Relaxed surfaces of TeIn4P3SLi (R3m)

Miller indices refer to the conventional cell with roughly a = 4.2 Å, c = 51.5 Å. A slab's termination, or an adsorbate's site, needn't be the most stable one. Unless it was free, the lattice is the bulk crystal's, which may come from another functional.

A (0001) slab (4 In, 1 Li, 3 P, 1 S and 1 Te atoms), relaxed in r2SCAN+rVV10 with the first 3 atoms held:
10
Lattice="4.1941 0 0 -2.097 3.6322 0 0 0 28.462" pbc="T T F"
In 0 2.421 11.936
P 0 2.421 14.446
In 0 0 15.327
Te 0 0 7.133
In 2.097 1.211 8.557
P 2.097 1.211 11.036
P 0 0 17.818
In 2.097 1.211 18.723
S 2.097 1.211 21.119
Li 0 2.421 21.405

A (11-20) slab (20 In, 5 Li, 15 P, 5 S and 5 Te atoms), relaxed in r2SCAN+rVV10:
50
Lattice="7.2644 0 0 2.4215 17.1497 0 0 0 22.7282" pbc="T T F"
Te 0.101 0.208 6.741
P 4.878 4.025 6.939
P 2.452 7.293 6.982
P 7.346 10.653 6.953
S 4.797 13.888 7.198
In 5.129 1.627 7.393
In 2.621 4.923 7.631
In 7.494 8.285 7.636
In 5.124 11.586 7.612
Li 2.609 14.421 7.755
In 1.153 1.227 9.093
Te 6.084 17.13 9.135
In 5.962 4.641 9.198
In 3.526 8.031 9.214
In 8.365 11.454 9.206
P 1.111 3.742 9.281
P 5.948 7.162 9.294
P 3.525 10.55 9.285
S 8.285 13.875 9.34
Li 5.919 14.199 9.339
In 4.794 1.302 11.364
P 4.778 3.81 11.364
In 2.324 4.634 11.364
P 2.35 7.164 11.364
In 7.184 8.045 11.364
P 7.209 10.565 11.364
In 4.772 11.428 11.364
S 4.68 13.862 11.364
Li 2.274 14.056 11.364
Te 2.423 17.12 11.364
P 1.111 3.742 13.448
P 5.948 7.162 13.434
P 3.525 10.55 13.443
S 8.285 13.875 13.388
Li 5.919 14.199 13.389
In 5.962 4.641 13.53
In 3.526 8.031 13.514
In 8.365 11.454 13.522
In 1.153 1.227 13.635
Te 6.084 17.13 13.593
Li 2.609 14.421 14.974
In 2.621 4.923 15.097
In 7.494 8.285 15.092
In 5.124 11.586 15.116
In 5.129 1.627 15.336
S 4.797 13.888 15.53
P 2.452 7.293 15.746
P 4.878 4.025 15.789
P 7.346 10.653 15.775
Te 0.101 0.208 15.987

A (11-26) slab (24 In, 6 Li, 18 P, 6 S and 6 Te atoms), relaxed in r2SCAN+rVV10 with the first 25 atoms held:
60
Lattice="7.2644 0 0 2.4215 17.6551 0 0 0 27.8799" pbc="T T F"
In 4.843 0.345 11.575
P 3.632 9.851 11.741
In 8.475 10.708 11.95
P 4.843 2.771 12.168
In 2.421 3.622 12.376
S 8.475 13.064 12.526
Li 6.054 13.209 12.562
P 2.421 6.06 12.972
In 7.264 6.916 13.182
Te 6.054 16.15 13.281
In 3.632 17.502 13.612
P 7.264 9.352 13.778
In 4.843 10.21 13.987
P 1.211 2.273 14.205
In 6.054 3.124 14.413
S 4.843 12.566 14.563
Li 2.421 12.71 14.599
P 6.054 5.562 15.009
In 3.632 6.418 15.219
Te 2.421 15.651 15.318
In 7.264 17.004 15.649
P 3.632 8.854 15.815
In 8.475 9.711 16.024
P 4.843 1.775 16.242
In 2.421 2.626 16.45
Te 0.172 0.552 6.749
In 5.185 1.648 7.814
P 4.949 4.083 7.937
P 2.544 7.223 8.746
In 2.695 4.769 8.825
Te 6.177 17.226 9.047
In 1.275 0.871 9.242
P 7.496 10.454 9.535
In 7.59 7.994 9.625
P 1.198 3.227 10.151
In 6.042 4.106 10.268
In 5.249 11.17 10.307
S 4.996 13.526 10.397
P 6.028 6.531 10.969
Li 2.811 13.709 11.035
In 3.611 7.411 11.092
Te 2.485 16.767 11.143
S 8.461 12.078 16.57
Li 6.068 12.5 16.608
P 2.393 5.075 17.014
In 7.236 5.896 17.303
In 3.932 16.856 17.395
Te 6.213 15.412 17.69
P 7.238 8.357 17.825
In 6.382 2.487 18.118
In 4.82 9.239 18.091
P 1.351 1.407 18.471
S 4.797 11.634 18.484
Li 2.439 11.97 18.62
In 3.96 5.758 18.883
P 6.176 4.64 19.294
In 1.61 8.954 19.667
Li 6.473 11.58 20.025
P 3.83 7.904 20.09
S 8.618 11.097 20.609

A (11-23) slab (20 In, 5 Li, 15 P, 5 S and 5 Te atoms), relaxed in r2SCAN+rVV10 with the first 18 atoms held:
50
Lattice="7.2644 0 0 -1.2107 17.2774 0 0 0 24.3802" pbc="T T F"
P 3.632 10.32 10.546
In 1.211 11.196 10.653
S 1.211 13.604 10.948
Li 6.054 13.752 10.966
Te 6.054 16.757 11.333
In 4.843 0.862 11.502
P 4.843 3.341 11.805
In 2.421 4.21 11.912
P 2.421 6.702 12.216
In 0 7.576 12.323
P 0 10.066 12.628
In 4.843 10.942 12.735
S 4.843 13.349 13.029
Li 2.421 13.497 13.047
Te 2.421 16.503 13.415
In 1.211 0.607 13.584
P 1.211 3.086 13.887
In 6.054 3.956 13.993
Te 0.161 0.43 6.734
P 4.938 4.141 7.451
In 5.199 1.713 7.578
P 2.539 7.31 7.896
In 2.675 4.878 8.271
P 0.243 10.641 8.288
In 0.333 8.21 8.67
S 5.013 13.788 8.782
In 5.261 11.446 8.968
Te 2.508 17.121 9.094
In 1.164 1.016 9.228
Li 2.834 14.031 9.397
P 1.18 3.501 9.769
In 6.043 4.432 9.762
P 6.025 6.925 10.173
In 3.61 7.818 10.192
P 6.025 6.459 14.269
In 3.601 7.307 14.454
P 3.602 9.817 14.685
In 1.166 10.694 14.858
S 1.13 13.124 15.011
Li 6.022 13.668 15.123
In 5.136 0.685 15.329
In 2.739 4.023 15.664
Te -1.05 16.586 15.829
In 0.323 7.35 16.05
P 4.975 2.998 16.146
In 5.236 10.644 16.446
P 2.543 6.3 16.585
Li 2.77 13.161 16.595
P 0.181 9.625 17
S 4.942 12.86 17.184
